Relaxed structures from a DFT study of the etch step *MoOF + *F → MoOF2(g) (the Mo is an adatom, and takes F from the terrace) on Mo(110) with 0.9 F per nm² on its terrace

They can include metastable forms and reference structures, such as a clean host or a free molecule. Learned potentials proposed many of the starting structures, and made any amorphous part.

A slab (2 F, 65 Mo and 1 O atoms), relaxed in r2SCAN+rVV10 with the first 32 atoms held:
68
Lattice="10.8912 0 0 -3.6304 10.2683 0 0 0 22.5" pbc="T T F"
Mo 0.908 1.284 6
Mo 3.63 1.284 6
Mo 6.353 1.284 6
Mo 9.076 1.284 6
Mo 0 3.851 6
Mo 2.723 3.851 6
Mo 5.446 3.851 6
Mo 8.168 3.851 6
Mo -0.908 6.418 6
Mo 1.815 6.418 6
Mo 4.538 6.418 6
Mo 7.261 6.418 6
Mo -1.815 8.985 6
Mo 0.908 8.985 6
Mo 3.63 8.985 6
Mo 6.353 8.985 6
Mo 0 0 8.223
Mo 2.723 0 8.223
Mo 5.446 0 8.223
Mo 8.168 0 8.223
Mo -0.908 2.567 8.223
Mo 1.815 2.567 8.223
Mo 4.538 2.567 8.223
Mo 7.261 2.567 8.223
Mo -1.815 5.134 8.223
Mo 0.908 5.134 8.223
Mo 3.63 5.134 8.223
Mo 6.353 5.134 8.223
Mo -2.723 7.701 8.223
Mo 0 7.701 8.223
Mo 2.723 7.701 8.223
Mo 5.446 7.701 8.223
Mo 3.638 1.275 10.441
Mo -0.031 3.834 10.42
Mo 2.751 3.833 10.446
Mo 1.809 6.42 10.438
Mo 0.91 8.993 10.45
Mo 3.637 9.008 10.426
Mo 6.353 8.985 10.45
Mo 0.916 1.28 10.452
Mo 6.347 1.295 10.464
Mo 9.075 1.285 10.458
Mo 5.443 3.855 10.478
Mo 8.159 3.865 10.458
Mo -0.916 6.411 10.469
Mo 4.54 6.419 10.471
Mo 7.267 6.409 10.458
Mo -1.815 8.984 10.456
Mo 9.978 2.554 12.549
Mo 0.954 5.006 12.539
Mo 0.008 0.005 12.598
Mo 5.412 0.039 12.599
Mo 1.839 2.545 12.573
Mo 4.56 2.561 12.635
Mo 7.343 2.555 12.588
Mo 6.423 5.127 12.636
Mo 2.706 7.676 12.636
Mo 5.442 7.718 12.593
Mo 8.085 7.758 12.572
Mo -0.904 10.248 12.594
Mo 4.511 10.245 12.563
Mo -1.801 5.222 12.688
Mo 3.569 5.215 12.715
Mo -0.054 7.75 12.685
O -0.187 6.063 13.934
F 4.885 4.244 14.098
Mo 1.77 6.412 14.513
F 2.778 6.424 16.089

A slab (2 F, 65 Mo and 1 O atoms), relaxed in r2SCAN+rVV10 with the first 32 atoms held:
68
Lattice="10.8912 0 0 -3.6304 10.2683 0 0 0 22.5" pbc="T T F"
Mo 0.908 1.284 6
Mo 3.63 1.284 6
Mo 6.353 1.284 6
Mo 9.076 1.284 6
Mo 0 3.851 6
Mo 2.723 3.851 6
Mo 5.446 3.851 6
Mo 8.168 3.851 6
Mo -0.908 6.418 6
Mo 1.815 6.418 6
Mo 4.538 6.418 6
Mo 7.261 6.418 6
Mo -1.815 8.985 6
Mo 0.908 8.985 6
Mo 3.63 8.985 6
Mo 6.353 8.985 6
Mo 0 0 8.223
Mo 2.723 0 8.223
Mo 5.446 0 8.223
Mo 8.168 0 8.223
Mo -0.908 2.567 8.223
Mo 1.815 2.567 8.223
Mo 4.538 2.567 8.223
Mo 7.261 2.567 8.223
Mo -1.815 5.134 8.223
Mo 0.908 5.134 8.223
Mo 3.63 5.134 8.223
Mo 6.353 5.134 8.223
Mo -2.723 7.701 8.223
Mo 0 7.701 8.223
Mo 2.723 7.701 8.223
Mo 5.446 7.701 8.223
Mo 0.889 1.251 10.421
Mo 3.607 1.261 10.445
Mo 6.359 1.262 10.449
Mo 9.068 1.283 10.445
Mo -0.003 3.852 10.436
Mo 5.457 3.884 10.415
Mo 8.177 3.851 10.446
Mo -1.829 8.977 10.43
Mo 3.635 8.984 10.443
Mo 2.751 3.863 10.462
Mo -0.895 6.427 10.465
Mo 1.83 6.411 10.499
Mo 4.526 6.436 10.469
Mo 7.263 6.427 10.459
Mo 0.898 8.986 10.493
Mo 6.343 8.977 10.463
Mo 0.016 0.011 12.551
Mo 4.667 2.533 12.58
Mo 1.695 2.617 12.578
Mo 7.345 2.559 12.602
Mo 9.929 2.587 12.607
Mo -1.811 5.134 12.582
Mo 6.347 5.138 12.555
Mo -2.683 7.73 12.581
Mo 2.746 7.699 12.645
Mo 5.397 7.697 12.584
Mo -0.081 7.764 12.609
Mo 1.888 10.248 12.65
Mo 4.51 10.264 12.594
Mo 2.764 0.049 12.717
Mo 0.843 5.121 12.65
Mo 3.699 4.999 12.768
O 4.136 0.974 13.98
F 1.227 6.844 14.06
Mo 3.201 2.867 14.42
F 3.154 4.836 14.916

A slab (2 F, 65 Mo and 1 O atoms), relaxed in r2SCAN+rVV10 with the first 32 atoms held:
68
Lattice="10.8912 0 0 -3.6304 10.2683 0 0 0 22.5" pbc="T T F"
Mo 0.908 1.284 6
Mo 3.63 1.284 6
Mo 6.353 1.284 6
Mo 9.076 1.284 6
Mo 0 3.851 6
Mo 2.723 3.851 6
Mo 5.446 3.851 6
Mo 8.168 3.851 6
Mo -0.908 6.418 6
Mo 1.815 6.418 6
Mo 4.538 6.418 6
Mo 7.261 6.418 6
Mo -1.815 8.985 6
Mo 0.908 8.985 6
Mo 3.63 8.985 6
Mo 6.353 8.985 6
Mo 0 0 8.223
Mo 2.723 0 8.223
Mo 5.446 0 8.223
Mo 8.168 0 8.223
Mo -0.908 2.567 8.223
Mo 1.815 2.567 8.223
Mo 4.538 2.567 8.223
Mo 7.261 2.567 8.223
Mo -1.815 5.134 8.223
Mo 0.908 5.134 8.223
Mo 3.63 5.134 8.223
Mo 6.353 5.134 8.223
Mo -2.723 7.701 8.223
Mo 0 7.701 8.223
Mo 2.723 7.701 8.223
Mo 5.446 7.701 8.223
Mo 3.64 1.279 10.441
Mo 9.091 1.282 10.442
Mo 2.711 3.814 10.425
Mo 1.798 6.423 10.431
Mo 4.534 6.412 10.443
Mo 7.273 6.416 10.448
Mo 6.372 9.007 10.429
Mo 0.912 1.282 10.461
Mo 6.352 1.272 10.475
Mo 5.438 3.837 10.464
Mo 8.17 3.847 10.453
Mo -0.005 3.856 10.455
Mo -0.902 6.423 10.452
Mo -1.802 8.989 10.462
Mo 0.926 8.985 10.476
Mo 3.643 8.987 10.484
Mo 1.809 2.547 12.543
Mo 3.505 5.148 12.541
Mo 2.771 0.018 12.588
Mo 5.375 0.092 12.63
Mo 7.36 2.523 12.552
Mo -0.899 2.554 12.598
Mo 9.062 5.121 12.599
Mo 0.886 5.166 12.59
Mo 5.496 7.636 12.62
Mo -2.69 7.676 12.6
Mo 0.016 7.689 12.589
Mo 7.217 10.231 12.563
Mo 4.608 2.619 12.683
Mo 6.418 5.079 12.689
Mo 4.576 10.219 12.658
Mo 2.774 7.668 12.751
O 4.871 4.422 13.941
F 3.013 9.516 14.101
Mo 4.564 6.392 14.509
F 4.273 7.409 16.054

A molecule (2 F, 1 Mo and 1 O atoms, net moment 2 μB), relaxed in r2SCAN+rVV10:
4
pbc="F F F"
Mo 0.049 -0.045 0.047
O 1.094 -0.954 0.966
F -0.116 1.809 0.272
F -1.027 -0.81 -1.284

A slab (2 F, 65 Mo and 1 O atoms), relaxed in r2SCAN+rVV10 with the first 32 atoms held:
68
Lattice="10.8912 0 0 -3.6304 10.2683 0 0 0 22.5" pbc="T T F"
Mo 0.908 1.284 6
Mo 3.63 1.284 6
Mo 6.353 1.284 6
Mo 9.076 1.284 6
Mo 0 3.851 6
Mo 2.723 3.851 6
Mo 5.446 3.851 6
Mo 8.168 3.851 6
Mo -0.908 6.418 6
Mo 1.815 6.418 6
Mo 4.538 6.418 6
Mo 7.261 6.418 6
Mo -1.815 8.985 6
Mo 0.908 8.985 6
Mo 3.63 8.985 6
Mo 6.353 8.985 6
Mo 0 0 8.223
Mo 2.723 0 8.223
Mo 5.446 0 8.223
Mo 8.168 0 8.223
Mo -0.908 2.567 8.223
Mo 1.815 2.567 8.223
Mo 4.538 2.567 8.223
Mo 7.261 2.567 8.223
Mo -1.815 5.134 8.223
Mo 0.908 5.134 8.223
Mo 3.63 5.134 8.223
Mo 6.353 5.134 8.223
Mo -2.723 7.701 8.223
Mo 0 7.701 8.223
Mo 2.723 7.701 8.223
Mo 5.446 7.701 8.223
Mo 8.171 3.842 10.439
Mo -0.916 6.418 10.446
Mo 1.802 6.381 10.433
Mo 0.9 8.991 10.443
Mo 3.661 9.009 10.433
Mo 6.369 8.999 10.428
Mo 0.91 1.29 10.461
Mo 3.633 1.286 10.451
Mo 6.349 1.286 10.454
Mo 9.074 1.294 10.465
Mo -0.007 3.845 10.466
Mo 2.725 3.842 10.454
Mo 5.43 3.866 10.482
Mo 4.513 6.422 10.473
Mo 7.25 6.418 10.464
Mo -1.816 8.982 10.45
Mo 2.718 0 12.585
Mo 5.415 0.032 12.61
Mo 4.529 2.547 12.593
Mo 1.819 2.564 12.577
Mo 7.251 2.567 12.593
Mo 9.967 2.558 12.584
Mo 0.9 5.143 12.554
Mo 6.426 5.085 12.627
Mo 9.049 5.135 12.586
Mo -2.692 7.705 12.585
Mo -0.049 7.715 12.61
Mo 2.625 7.75 12.588
Mo 7.251 10.246 12.575
Mo 4.527 10.253 12.603
Mo 5.476 7.739 12.662
Mo 3.611 5.074 12.754
O 5.164 6.086 13.906
Mo 3.718 7.347 14.637
F 3.032 5.434 14.855
F 3.311 8.637 15.917

A slab (2 F, 65 Mo and 1 O atoms), relaxed in r2SCAN+rVV10 with the first 32 atoms held:
68
Lattice="10.8912 0 0 -3.6304 10.2683 0 0 0 22.5" pbc="T T F"
Mo 0.908 1.284 6
Mo 3.63 1.284 6
Mo 6.353 1.284 6
Mo 9.076 1.284 6
Mo 0 3.851 6
Mo 2.723 3.851 6
Mo 5.446 3.851 6
Mo 8.168 3.851 6
Mo -0.908 6.418 6
Mo 1.815 6.418 6
Mo 4.538 6.418 6
Mo 7.261 6.418 6
Mo -1.815 8.985 6
Mo 0.908 8.985 6
Mo 3.63 8.985 6
Mo 6.353 8.985 6
Mo 0 0 8.223
Mo 2.723 0 8.223
Mo 5.446 0 8.223
Mo 8.168 0 8.223
Mo -0.908 2.567 8.223
Mo 1.815 2.567 8.223
Mo 4.538 2.567 8.223
Mo 7.261 2.567 8.223
Mo -1.815 5.134 8.223
Mo 0.908 5.134 8.223
Mo 3.63 5.134 8.223
Mo 6.353 5.134 8.223
Mo -2.723 7.701 8.223
Mo 0 7.701 8.223
Mo 2.723 7.701 8.223
Mo 5.446 7.701 8.223
Mo -0.016 3.837 10.428
Mo 2.692 3.827 10.433
Mo 5.453 3.845 10.443
Mo 7.269 6.418 10.446
Mo 4.551 6.455 10.433
Mo -1.818 8.993 10.439
Mo 0.909 1.273 10.464
Mo 3.634 1.281 10.455
Mo 6.35 1.281 10.451
Mo 9.074 1.278 10.462
Mo 8.169 3.854 10.45
Mo -0.896 6.418 10.465
Mo 1.84 6.414 10.472
Mo 0.923 8.969 10.482
Mo 3.628 8.994 10.453
Mo 6.36 8.991 10.466
Mo 0.017 0.01 12.584
Mo 2.732 0.001 12.592
Mo 5.454 0.02 12.593
Mo 8.164 0.002 12.578
Mo 4.57 2.535 12.61
Mo -0.896 2.589 12.576
Mo 1.826 2.583 12.604
Mo 7.264 2.567 12.585
Mo 3.728 5.087 12.588
Mo 6.403 5.122 12.61
Mo 9.045 5.13 12.585
Mo -2.696 7.701 12.586
Mo 5.454 7.692 12.554
Mo -0.073 7.75 12.627
Mo 0.876 5.095 12.662
Mo 2.742 7.761 12.753
O 1.189 6.749 13.906
Mo 2.636 5.489 14.637
F 3.321 7.402 14.856
F 3.051 4.201 15.918

A slab (2 F, 65 Mo and 1 O atoms), relaxed in r2SCAN+rVV10 with the first 32 atoms held:
68
Lattice="10.8912 0 0 -3.6304 10.2683 0 0 0 22.5" pbc="T T F"
Mo 0.908 1.284 6
Mo 3.63 1.284 6
Mo 6.353 1.284 6
Mo 9.076 1.284 6
Mo 0 3.851 6
Mo 2.723 3.851 6
Mo 5.446 3.851 6
Mo 8.168 3.851 6
Mo -0.908 6.418 6
Mo 1.815 6.418 6
Mo 4.538 6.418 6
Mo 7.261 6.418 6
Mo -1.815 8.985 6
Mo 0.908 8.985 6
Mo 3.63 8.985 6
Mo 6.353 8.985 6
Mo 0 0 8.223
Mo 2.723 0 8.223
Mo 5.446 0 8.223
Mo 8.168 0 8.223
Mo -0.908 2.567 8.223
Mo 1.815 2.567 8.223
Mo 4.538 2.567 8.223
Mo 7.261 2.567 8.223
Mo -1.815 5.134 8.223
Mo 0.908 5.134 8.223
Mo 3.63 5.134 8.223
Mo 6.353 5.134 8.223
Mo -2.723 7.701 8.223
Mo 0 7.701 8.223
Mo 2.723 7.701 8.223
Mo 5.446 7.701 8.223
Mo 0.894 1.264 10.436
Mo -0.001 3.848 10.45
Mo 4.565 6.452 10.406
Mo 0.91 8.979 10.445
Mo 3.631 1.286 10.473
Mo 6.343 1.289 10.457
Mo 9.072 1.288 10.461
Mo 2.71 3.838 10.455
Mo 5.443 3.86 10.459
Mo 8.164 3.851 10.458
Mo -0.895 6.404 10.459
Mo 1.826 6.412 10.456
Mo 7.276 6.417 10.456
Mo -1.806 8.985 10.463
Mo 3.627 8.988 10.456
Mo 6.36 8.99 10.462
Mo 8.166 0.004 12.591
Mo -0.902 2.555 12.587
Mo 1.735 2.56 12.601
Mo 7.219 2.566 12.591
Mo 6.38 5.124 12.604
Mo 9.069 5.121 12.583
Mo 3.679 5.199 12.592
Mo 0.006 7.709 12.577
Mo 2.721 7.731 12.591
Mo 5.457 7.692 12.561
Mo 8.166 7.701 12.586
Mo -0.889 10.221 12.576
Mo 1.831 10.252 12.583
Mo 7.25 10.263 12.573
Mo 4.547 2.529 12.706
Mo 0.897 5.148 12.719
O 3.182 2.387 14.247
Mo 2.809 4.2 14.608
F 1.07 5.203 14.851
F 3.33 4.98 16.24
